Relaxed structures from a DFT study of the reaction PHC(CH3)3* → PH2* + CH2C(CH3)2(g) (β-hydride elimination; the group's β H atom goes to the P atom that bore the alkyl) at the two atoms of one dimer (Ge-PHC(CH3)3 and Ge-H) on otherwise H-covered Si(001)-2×1, with its top layer of Ge

They can include metastable forms and reference structures, such as a clean host or a free molecule. Learned potentials proposed many of the starting structures, and made any amorphous part.

A slab (C4Ge16H57PSi96), relaxed in r2SCAN+rVV10 with the first 64 atoms held:
174
Lattice="15.3748 0 0 0 15.3748 0 0 0 27.5" pbc="T T F"
H 1.922 0.789 6
H 5.766 0.789 6
H 9.609 0.789 6
H 13.453 0.789 6
H 1.922 3.055 6
H 5.766 3.055 6
H 9.609 3.055 6
H 13.453 3.055 6
H 1.922 4.633 6
H 5.766 4.633 6
H 9.609 4.633 6
H 13.453 4.633 6
H 1.922 6.899 6
H 5.766 6.899 6
H 9.609 6.899 6
H 13.453 6.899 6
H 1.922 8.476 6
H 5.766 8.476 6
H 9.609 8.476 6
H 13.453 8.476 6
H 1.922 10.742 6
H 5.766 10.742 6
H 9.609 10.742 6
H 13.453 10.742 6
H 1.922 12.32 6
H 5.766 12.32 6
H 9.609 12.32 6
H 13.453 12.32 6
H 1.922 14.586 6
H 5.766 14.586 6
H 9.609 14.586 6
H 13.453 14.586 6
Si 1.922 1.922 6.968
Si 5.766 1.922 6.968
Si 9.609 1.922 6.968
Si 13.453 1.922 6.968
Si 1.922 5.766 6.968
Si 5.766 5.766 6.968
Si 9.609 5.766 6.968
Si 13.453 5.766 6.968
Si 1.922 9.609 6.968
Si 5.766 9.609 6.968
Si 9.609 9.609 6.968
Si 13.453 9.609 6.968
Si 1.922 13.453 6.968
Si 5.766 13.453 6.968
Si 9.609 13.453 6.968
Si 13.453 13.453 6.968
Si 0 1.922 8.327
Si 3.844 1.922 8.327
Si 7.687 1.922 8.327
Si 11.531 1.922 8.327
Si 0 5.766 8.327
Si 3.844 5.766 8.327
Si 7.687 5.766 8.327
Si 11.531 5.766 8.327
Si 0 9.609 8.327
Si 3.844 9.609 8.327
Si 7.687 9.609 8.327
Si 11.531 9.609 8.327
Si 0 13.453 8.327
Si 3.844 13.453 8.327
Si 7.687 13.453 8.327
Si 11.531 13.453 8.327
Si 3.874 0 9.685
Si 7.658 0 9.685
Si 11.56 0 9.683
Si 15.347 0 9.684
Si 3.877 3.844 9.686
Si 7.655 3.844 9.685
Si 11.554 3.843 9.682
Si 15.347 3.841 9.679
Si 3.876 7.687 9.688
Si 7.657 7.687 9.687
Si 11.555 7.687 9.685
Si 15.347 7.688 9.682
Si 3.878 11.53 9.686
Si 7.656 11.531 9.685
Si 11.557 11.533 9.68
Si 15.349 11.533 9.679
Si 1.923 -0.001 10.967
Si 9.61 0.001 10.967
Si 1.922 3.84 10.962
Si 9.603 3.848 10.969
Si 1.923 7.687 10.966
Si 9.605 7.688 10.974
Si 1.924 11.533 10.963
Si 9.607 11.532 10.965
Si 5.767 0 11.121
Si 13.454 0 11.115
Si 5.767 3.85 11.129
Si 13.452 3.834 11.102
Si 5.768 7.687 11.129
Si 13.452 7.688 11.109
Si 5.768 11.524 11.129
Si 13.454 11.541 11.102
Si 1.923 1.921 12.285
Si 9.61 1.924 12.285
Si 1.919 5.761 12.279
Si 9.596 5.767 12.298
Si 1.922 9.612 12.281
Si 9.607 9.614 12.288
Si 1.924 13.452 12.286
Si 9.611 13.453 12.285
Si 5.767 1.923 12.522
Si 13.454 1.921 12.512
Si 5.769 5.771 12.54
Si 13.451 5.752 12.489
Si 5.773 9.602 12.541
Si 13.453 9.623 12.49
Si 5.768 13.451 12.521
Si 13.453 13.453 12.513
Si 0.083 5.753 13.739
Si 11.445 5.752 13.736
Si 0.085 9.621 13.739
Si 11.448 9.625 13.739
Si 0.097 1.921 13.758
Si 3.745 1.922 13.764
Si 7.789 1.921 13.763
Si 11.436 1.921 13.758
Si 3.733 5.766 13.765
Si 7.787 5.773 13.806
Si 3.737 9.606 13.769
Si 7.8 9.604 13.79
Si 7.79 13.45 13.763
Si 0.097 13.453 13.758
Si 3.746 13.45 13.764
Si 11.436 13.451 13.76
Ge 0.674 -0.001 15.034
Ge 3.165 -0.001 15.037
Ge 10.859 -0.001 15.034
Ge 0.668 3.845 15.032
Ge 3.159 3.844 15.039
Ge 8.377 3.835 15.049
Ge 10.867 3.845 15.033
Ge 0.62 7.687 14.999
Ge 3.095 7.685 15.017
Ge 10.913 7.688 14.987
Ge 0.669 11.529 15.033
Ge 3.16 11.53 15.042
Ge 8.377 11.537 15.049
Ge 10.865 11.529 15.04
Ge 8.369 15.373 15.036
Ge 8.423 7.698 15.09
H 5.864 6.469 16.36
H 0.06 7.686 16.429
H 11.485 7.685 16.413
H 0.106 -0.001 16.461
H 3.728 0 16.466
H 7.805 -0.001 16.464
H 11.426 0.001 16.46
H 0.096 3.849 16.457
H 3.722 3.844 16.468
H 7.828 3.808 16.483
H 11.441 3.851 16.458
H 3.561 7.677 16.471
H 5.728 9.07 16.483
H 0.097 11.524 16.458
H 3.723 11.531 16.471
H 11.44 11.524 16.463
H 7.815 11.557 16.477
P 8.342 7.972 17.399
C 5.93 6.462 17.452
C 5.801 8.985 17.571
H 6.499 5.579 17.748
H 8.818 6.653 17.653
H 4.912 6.356 17.844
H 6.282 9.891 17.949
C 6.576 7.734 17.988
H 4.784 8.951 17.97
C 6.65 7.665 19.518
H 7.223 6.798 19.852
H 5.639 7.578 19.929
H 7.11 8.562 19.939

A slab (Ge16H49PSi96), relaxed in r2SCAN+rVV10 with the first 64 atoms held:
162
Lattice="15.3748 0 0 0 15.3748 0 0 0 27.5" pbc="T T F"
H 1.922 0.789 6
H 5.766 0.789 6
H 9.609 0.789 6
H 13.453 0.789 6
H 1.922 3.055 6
H 5.766 3.055 6
H 9.609 3.055 6
H 13.453 3.055 6
H 1.922 4.633 6
H 5.766 4.633 6
H 9.609 4.633 6
H 13.453 4.633 6
H 1.922 6.899 6
H 5.766 6.899 6
H 9.609 6.899 6
H 13.453 6.899 6
H 1.922 8.476 6
H 5.766 8.476 6
H 9.609 8.476 6
H 13.453 8.476 6
H 1.922 10.742 6
H 5.766 10.742 6
H 9.609 10.742 6
H 13.453 10.742 6
H 1.922 12.32 6
H 5.766 12.32 6
H 9.609 12.32 6
H 13.453 12.32 6
H 1.922 14.586 6
H 5.766 14.586 6
H 9.609 14.586 6
H 13.453 14.586 6
Si 1.922 1.922 6.968
Si 5.766 1.922 6.968
Si 9.609 1.922 6.968
Si 13.453 1.922 6.968
Si 1.922 5.766 6.968
Si 5.766 5.766 6.968
Si 9.609 5.766 6.968
Si 13.453 5.766 6.968
Si 1.922 9.609 6.968
Si 5.766 9.609 6.968
Si 9.609 9.609 6.968
Si 13.453 9.609 6.968
Si 1.922 13.453 6.968
Si 5.766 13.453 6.968
Si 9.609 13.453 6.968
Si 13.453 13.453 6.968
Si 0 1.922 8.327
Si 3.844 1.922 8.327
Si 7.687 1.922 8.327
Si 11.531 1.922 8.327
Si 0 5.766 8.327
Si 3.844 5.766 8.327
Si 7.687 5.766 8.327
Si 11.531 5.766 8.327
Si 0 9.609 8.327
Si 3.844 9.609 8.327
Si 7.687 9.609 8.327
Si 11.531 9.609 8.327
Si 0 13.453 8.327
Si 3.844 13.453 8.327
Si 7.687 13.453 8.327
Si 11.531 13.453 8.327
Si 3.873 0 9.684
Si 7.658 0 9.684
Si 11.56 0 9.684
Si 15.345 0 9.684
Si 3.872 3.843 9.684
Si 7.658 3.844 9.684
Si 11.561 3.843 9.684
Si 15.346 3.844 9.684
Si 3.872 7.687 9.683
Si 7.658 7.687 9.684
Si 11.561 7.687 9.684
Si 15.346 7.687 9.684
Si 3.872 11.531 9.684
Si 7.658 11.531 9.684
Si 11.56 11.531 9.684
Si 15.346 11.531 9.684
Si 1.922 0 10.967
Si 9.609 0 10.967
Si 1.922 3.844 10.967
Si 9.61 3.844 10.966
Si 1.922 7.687 10.967
Si 9.61 7.687 10.965
Si 1.922 11.531 10.967
Si 9.61 11.531 10.966
Si 5.765 0 11.118
Si 13.453 0 11.118
Si 5.764 3.844 11.117
Si 13.453 3.843 11.117
Si 5.764 7.687 11.117
Si 13.453 7.687 11.118
Si 5.764 11.531 11.117
Si 13.453 11.532 11.116
Si 1.922 1.922 12.286
Si 9.609 1.922 12.286
Si 1.923 5.766 12.287
Si 9.612 5.766 12.285
Si 1.923 9.609 12.287
Si 9.612 9.608 12.285
Si 1.922 13.453 12.286
Si 9.609 13.452 12.286
Si 5.764 1.922 12.517
Si 13.453 1.922 12.518
Si 5.761 5.766 12.515
Si 13.455 5.764 12.516
Si 5.761 9.609 12.515
Si 13.455 9.611 12.515
Si 5.764 13.453 12.517
Si 13.453 13.453 12.518
Si 0.098 1.922 13.761
Si 3.745 1.922 13.761
Si 7.784 1.922 13.76
Si 11.432 1.922 13.762
Si 0.098 5.765 13.76
Si 3.745 5.768 13.765
Si 7.784 5.767 13.752
Si 11.436 5.765 13.761
Si 0.098 9.609 13.76
Si 3.745 9.607 13.765
Si 7.783 9.608 13.753
Si 11.436 9.61 13.761
Si 0.098 13.452 13.761
Si 3.745 13.452 13.761
Si 7.785 13.452 13.76
Si 11.432 13.453 13.762
Ge 0.677 0 15.036
Ge 3.167 0 15.037
Ge 8.363 0 15.037
Ge 10.853 0 15.037
Ge 0.677 3.844 15.037
Ge 3.168 3.844 15.038
Ge 8.362 3.847 15.033
Ge 10.853 3.845 15.037
Ge 0.675 7.687 15.035
Ge 3.165 7.687 15.044
Ge 8.361 7.687 15.039
Ge 10.859 7.688 15.034
Ge 0.677 11.531 15.037
Ge 3.168 11.531 15.038
Ge 8.362 11.528 15.034
Ge 10.853 11.53 15.037
H 0.111 0 16.464
H 3.733 0 16.464
H 7.797 0 16.464
H 11.419 0 16.464
H 0.111 3.844 16.464
H 3.734 3.844 16.465
H 7.795 3.846 16.461
H 11.416 3.846 16.465
H 0.105 7.687 16.461
H 3.723 7.688 16.472
H 11.408 7.688 16.469
H 0.111 11.53 16.464
H 3.734 11.532 16.465
H 7.795 11.529 16.461
H 11.416 11.53 16.465
P 7.319 7.686 17.124
H 8.152 6.667 17.662
H 8.127 8.73 17.651
